Relaxed surfaces of Ba6Os2ON6 (R-3)

Miller indices refer to the conventional cell with roughly a = 8.2 Å, c = 17.5 Å. A slab's termination, or an adsorbate's site, needn't be the most stable one. Unless it was free, the lattice is the bulk crystal's, which may come from another functional.

A (0001) slab (12 Ba, 12 N, 2 O and 4 Os atoms, net moment 6 μB), relaxed in r2SCAN:
30
Lattice="8.0753 0 0 -4.0245 7.0141 0 0 0 24.5531" pbc="T T F"
Ba 3.426 0.049 8.049
Os 0.002 0.077 8.136
N 0.787 1.668 8.082
Ba 6.346 3.011 8.058
Ba 2.337 4.158 8.053
N -3.153 5.528 8.078
N 2.231 7.001 8.083
O -0.023 4.759 9.245
N 3.115 0.84 10.766
Os 4.03 2.429 10.751
N 5.866 2.42 10.799
Ba 0.602 2.565 10.849
N 3.116 4.022 10.806
Ba -2.228 5.348 10.829
Ba 1.637 6.425 10.837
Ba 2.373 0.773 13.716
Ba 6.238 1.85 13.724
N 0.894 3.176 13.747
Ba 3.408 4.634 13.704
N -1.856 4.778 13.755
Os -0.02 4.77 13.802
N 0.895 6.358 13.787
O 4.033 2.439 15.308
Os -0.043 0.107 16.417
Ba 4.608 0.135 16.504
N 1.779 0.197 16.47
N -0.912 1.67 16.475
Ba 1.673 3.04 16.5
Ba -2.336 4.187 16.495
N 3.222 5.531 16.471

A (10-11) slab (12 Ba, 12 N, 2 O and 4 Os atoms, net moment 0.5 μB), relaxed in r2SCAN:
30
Lattice="7.4137 0 0 -3.0439 6.8199 0 0 0 28.3022" pbc="T T F"
N 0.337 1.259 8.284
Ba 5.906 3.108 8.977
N 3.843 5.129 9.391
Os -2.665 6.687 9.359
Ba 2.181 2.74 9.716
Ba 1.085 6.29 9.9
O 4.468 1.918 10.81
N 1.407 0.218 10.877
N 0.001 3.841 10.903
Ba 4.939 4.556 12.035
Ba 6.554 1.317 12.407
N 1.939 5.734 12.445
Os 1.029 4.185 12.533
Ba 2.968 1.005 13.012
N 1.012 2.994 13.866
N 4.827 2.903 14.437
Ba 2.871 4.892 15.29
Os 4.809 1.713 15.769
N 3.9 0.164 15.857
Ba -0.715 4.581 15.895
Ba 0.9 1.342 16.267
N 5.838 2.057 17.399
N 4.432 5.68 17.426
O 1.371 3.98 17.492
Ba 1.711 6.428 18.403
Ba 3.658 3.158 18.586
N 1.996 0.768 18.912
Os -1.954 6.03 18.943
Ba -0.067 2.79 19.325
N -1.911 4.639 20.018

A (10-11) slab (12 Ba, 12 N, 2 O and 4 Os atoms, net moment 4 μB), relaxed in r2SCAN:
30
Lattice="7.4137 0 0 -3.0439 6.8199 0 0 0 28.3022" pbc="T T F"
N 0.274 1.197 8.289
Ba 5.924 3.103 8.883
N 3.871 5.046 9.406
Os -2.673 6.636 9.368
Ba 2.214 2.666 9.652
Ba 1.237 6.271 9.89
O 4.493 1.898 10.738
N 1.413 0.147 10.853
N 0.062 3.764 10.97
Ba 4.811 4.488 12.03
Ba 6.576 1.315 12.448
Os 1.061 4.159 12.49
N 2.063 5.698 12.533
Ba 2.996 0.95 13.016
N 1.068 3.054 13.947
N 4.771 2.844 14.355
Ba 2.843 4.947 15.286
N 3.776 0.199 15.77
Os 4.778 1.738 15.812
Ba -0.737 4.583 15.854
Ba 1.028 1.41 16.272
N 5.777 2.133 17.333
N 4.426 5.751 17.449
O 1.346 4 17.564
Ba 1.558 6.447 18.412
Ba 3.625 3.231 18.65
N 1.968 0.851 18.896
Os -1.945 6.082 18.935
Ba -0.085 2.795 19.419
N -1.849 4.701 20.013

A (11-20) slab (18 Ba, 18 N, 3 O and 6 Os atoms, net moment 5.9 μB), relaxed in r2SCAN with the first 15 atoms held:
45
Lattice="7.4683 0 0 -1.4304 10.8446 0 0 0 27.5371" pbc="T T F"
N 3.375 2.656 11.938
Ba 1.54 4.966 11.954
Ba 5.317 0.399 12.12
N 3.719 6.891 12.929
N 1.677 9.315 12.854
Ba 6.329 8.217 13.163
Os 3.357 2.683 13.772
Os 2.67 8.113 13.765
O 6.033 10.821 13.769
Ba -0.301 2.58 14.374
N 2.309 3.906 14.608
N 4.351 1.482 14.683
Ba 0.71 10.398 15.417
Ba 4.487 5.831 15.583
N 2.653 8.141 15.599
Ba 5.652 10.672 7.925
N -0.652 8.251 8.096
Ba 0.378 5.587 8.21
N 0.948 1.729 9.082
Ba 3.353 3.008 9.061
N 5.962 3.852 9.06
O 2.544 5.414 9.624
Os -0.359 2.721 9.833
Os -0.996 8.094 9.811
Ba 2.908 7.928 10.284
N 5.416 9.464 10.489
N -0.337 6.758 10.792
Ba 5.146 4.903 11.541
Ba 1.531 0.43 11.582
N 7.069 2.738 11.66
N -1.041 8.059 15.877
Ba 0.881 5.894 15.996
Ba 4.497 10.367 15.955
N 6.364 4.039 16.745
N 0.612 1.332 17.048
Ba 3.12 2.869 17.253
Os 7.023 2.703 17.726
Os 6.386 8.076 17.704
O 3.483 5.383 17.913
N 0.065 6.945 18.477
Ba 2.674 7.788 18.476
N 5.079 9.068 18.455
Ba 5.649 5.21 19.327
N 6.679 2.546 19.441
Ba 0.375 0.125 19.612

A (10-14) slab (18 Ba, 18 N, 3 O and 6 Os atoms, net moment 6 μB), relaxed in r2SCAN:
45
Lattice="8.0998 0 0 0.0615 11.0028 0 0 0 26.3537" pbc="T T F"
Ba 3.254 3.573 7.953
Ba 5.622 9.1 8.286
N 3.134 7.756 8.912
N 5.314 2.187 8.987
N 2.421 1.248 9.498
Os 4.12 6.445 9.55
Ba 7.702 0.819 9.623
N 5.89 6.522 9.634
Ba 0.623 6.635 9.592
O 7.855 9.205 9.553
Os 4.199 0.955 9.653
N 3.254 4.947 10.216
N 4.926 10.439 10.463
Ba 2.239 9.533 10.851
Ba 5.88 3.917 11.091
Ba 1.964 3.024 11.704
Ba 6.545 8.595 11.766
N 7.354 1.823 12.241
N 1.055 7.296 12.272
Os 0.124 0.505 13.176
N 1.946 0.46 13.152
Ba 4.761 0.608 13.15
O 4.178 3.244 13.177
Ba 3.595 5.88 13.203
Os 0.132 5.983 13.178
N 6.409 6.028 13.202
N 1.001 4.665 14.113
N 7.362 10.195 14.081
Ba 6.392 3.464 14.649
Ba 1.872 8.895 14.588
Ba 2.476 2.571 15.263
Ba 6.177 7.958 15.502
N 3.491 7.052 15.891
N 5.101 1.541 16.138
Os 4.156 5.532 16.7
Ba 0.653 5.669 16.73
N 2.527 10.968 16.72
Os 4.236 0.043 16.804
O 0.562 8.286 16.801
Ba 7.794 10.855 16.762
N 5.934 5.24 16.855
N 3.041 4.301 17.367
N 5.282 9.735 17.442
Ba 2.794 8.391 18.068
Ba 5.101 2.915 18.401

A (01-12) slab (12 Ba, 12 N, 2 O and 4 Os atoms, net moment 2.4 μB), relaxed in r2SCAN with the first 13 atoms held:
30
Lattice="7.4137 0 0 -0.0477 8.0866 0 0 0 25.6644" pbc="T T F"
Ba 0.333 0.643 10.985
N 4 6.293 10.98
Os 4.061 0.018 11.063
Os 0.309 4.076 11.08
Ba 4.037 3.451 11.157
N 0.322 5.888 11.162
N 5.032 0.92 12.288
N 1.295 3.137 12.31
Ba 2.231 5.706 13.416
Ba 5.828 6.309 13.355
O 4.37 4.094 13.798
Ba 2.912 1.878 14.242
Ba 6.508 2.481 14.181
Ba 1.432 2.21 8.044
Ba 5.336 1.535 8.112
O 7.377 0.059 8.504
Ba 5.898 5.913 8.923
Ba 2.03 6.474 8.92
N 3.066 0.921 9.762
N 6.748 3.206 9.754
N 0.026 5.039 15.345
N 3.644 7.267 15.348
N 1.093 2.332 16.235
N 4.86 1.806 16.297
Os 4.822 0.05 16.412
Os 1.083 4.088 16.439
Ba 4.675 4.651 16.74
Ba 1.004 7.55 16.99
N 5.806 7.157 17.43
N 2.107 5.025 17.505

A (2-1-13) slab (24 Ba, 24 N, 4 O and 8 Os atoms, net moment 6.1 μB), relaxed in r2SCAN:
60
Lattice="7.4683 0 0 3.0269 13.2858 0 0 0 28.897" pbc="T T F"
N 6.393 1.432 8.347
N 3.104 11.74 8.341
Ba 5.74 11.897 8.505
Os 9.444 13.023 8.799
N 6.82 9.275 9.022
Ba 7.565 6.611 9.225
Ba 4.029 6.134 9.418
Ba 8.004 2.947 9.732
O 6.049 4.628 9.781
Ba 9.371 9.9 10.025
N 8.222 12.576 10.095
Ba 4.604 2.183 10.275
Os 5.706 9.186 10.4
N 4.733 10.544 11.026
N 1.972 7.227 11.133
N 2.878 4.234 11.158
N 5.646 7.534 11.221
Os 1.919 5.57 11.951
N 6.73 2.162 12.156
Ba 3.053 12.6 12.215
Ba 5.753 4.985 12.327
Ba 6.91 12.014 12.46
O 9.069 10.389 12.739
Ba 3.673 8.705 13.074
Ba 7.594 8.179 13.316
Ba 1.847 2.476 13.479
N 8.412 5.261 13.467
Os 5.687 1.859 13.652
N 5.689 0.206 14.413
N 4.708 3.206 14.374
N 5.937 10.16 14.523
N 4.956 13.16 14.484
Os 4.959 11.506 15.245
N 2.233 8.105 15.43
Ba 8.799 10.889 15.418
Ba 3.051 5.186 15.581
Ba 6.973 4.661 15.823
O 1.577 2.976 16.158
Ba 3.735 1.352 16.437
Ba 4.892 8.381 16.569
Ba 7.593 0.766 16.682
N 3.916 11.204 16.741
Os 8.726 7.795 16.946
N 5 5.832 17.676
N 7.768 9.131 17.739
N 8.674 6.139 17.764
N 5.913 2.822 17.871
Os 4.94 4.18 18.497
Ba 6.042 11.182 18.622
N 2.423 0.79 18.802
Ba 1.274 3.465 18.872
O 4.596 8.738 19.116
Ba 2.642 10.418 19.165
Ba 6.616 7.232 19.479
Ba 3.081 6.754 19.672
N 3.825 4.09 19.875
Os 1.201 0.342 20.098
Ba 4.905 1.468 20.392
N 4.253 11.933 20.55
N 7.541 1.625 20.556

A (01-12) slab (24 Ba, 24 N, 4 O and 8 Os atoms, net moment 8.3 μB), relaxed in r2SCAN:
60
Lattice="8.0867 0 0 0.0875 14.8272 0 0 0 26.7092" pbc="T T F"
O 7.462 0.005 8.059
Ba 5.992 1.72 8.413
Ba 6.411 12.824 8.504
Ba 6.065 9.067 8.615
Ba 6.164 5.408 8.696
N 3.56 0.926 9.521
N 0.624 4.629 9.588
N 3.658 8.37 9.595
N 0.783 11.998 9.614
Ba 0.946 14.72 10.063
Ba 0.941 7.219 10.317
N 6.231 7.237 10.491
N 6.164 3.448 10.64
Ba 3.431 10.887 10.642
Os 8.022 3.462 10.708
Os 4.288 7.142 10.702
N 6.249 10.848 10.654
Os 8.112 10.853 10.695
Os 4.308 14.597 10.677
Ba 3.375 3.393 10.753
N 6.129 14.481 10.841
N 0.834 2.364 11.795
N 3.333 6.11 11.8
N 0.911 9.732 11.781
N 3.387 13.541 11.811
Ba 6.334 8.844 12.773
Ba 6.329 1.48 12.913
Ba 5.753 5.087 12.998
Ba 5.846 12.539 12.965
O 4.122 3.021 13.353
O 4.145 10.432 13.357
Ba 2.421 0.914 13.745
Ba 2.514 8.366 13.711
Ba 1.938 11.973 13.797
Ba 1.933 4.609 13.936
N 7.356 3.721 14.928
N 4.934 7.343 14.909
N 7.433 11.089 14.915
N 4.968 14.739 14.898
N 2.226 13.799 15.868
Os 0.155 2.6 16.014
Os 3.979 6.311 16.007
Os 0.245 9.991 16.001
Ba 4.892 10.06 15.956
Os 4.046 13.683 16.032
N 2.018 2.605 16.055
Ba 4.836 2.566 16.068
N 2.103 10.005 16.069
N 2.036 6.216 16.218
Ba 7.326 6.234 16.392
Ba 7.409 13.56 16.646
N 7.484 1.455 17.095
N 4.608 5.083 17.114
N 7.642 8.824 17.121
N 4.707 12.527 17.189
Ba 2.102 8.045 18.013
Ba 2.201 4.386 18.095
Ba 1.856 0.629 18.205
Ba 2.275 11.733 18.296
O 0.805 13.448 18.65

A (01-15) slab (24 Ba, 24 N, 4 O and 8 Os atoms, net moment 10 μB), relaxed in r2SCAN:
60
Lattice="8.0867 0 0 -4.0241 13.0066 0 0 0 28.0637" pbc="T T F"
N 4.735 5.875 8.115
Ba 5.77 0.362 8.543
Ba -0.821 6.876 8.492
Os 3.848 7.246 8.753
Ba 1.452 1.278 9.037
N 2.091 7.472 8.951
N 4.928 8.545 9.396
O 3.867 12.356 9.449
N 6.95 2.545 9.51
Ba 2.457 10.049 10.01
Ba 4.442 4.057 10.072
Os -0.199 3.893 10.244
N 1.564 3.848 10.352
Ba -2.058 10.931 10.375
N -1.132 5.381 10.799
N 0.719 12.144 10.802
Ba 1.61 6.544 11.541
N 2.033 0.603 11.65
Os 3.861 0.57 11.565
Ba 7.29 0.504 11.785
Ba 5.499 7.46 11.992
N 4.797 1.905 12.393
O 3.873 5.346 12.513
N 2.921 8.812 12.544
Ba 2.313 3.255 13.045
N -2.369 10.195 13.132
Os 3.886 10.225 13.209
Ba 0.441 10.298 13.286
Ba 6.088 4.218 13.454
N 2.991 11.641 13.935
N 0.706 5.373 14.129
Ba -2.391 12.796 14.61
Ba 3.256 6.716 14.778
N -2.021 6.819 14.932
Os -0.189 6.789 14.855
Ba 5.408 0.752 15.019
N 0.776 8.202 15.52
O -0.176 11.668 15.551
N 2.924 2.102 15.671
Ba -1.802 9.554 16.071
Ba 0.431 3.504 16.278
N 5.688 3.405 16.414
Os 3.86 3.437 16.498
Ba 2.087 10.47 16.523
N 2.978 4.87 17.262
N -3.258 11.633 17.265
N 6.157 0.159 17.712
Ba 5.755 6.083 17.689
Os 7.92 0.115 17.819
Ba -0.745 12.957 17.991
Ba 1.24 6.965 18.053
N 0.771 1.463 18.554
O -0.17 4.658 18.614
N -1.231 8.469 18.668
Ba 6.269 2.73 19.026
N 1.606 9.542 19.113
Os -0.151 9.768 19.31
Ba 1.951 3.646 19.52
Ba 4.519 10.138 19.571
N -1.038 11.139 19.948
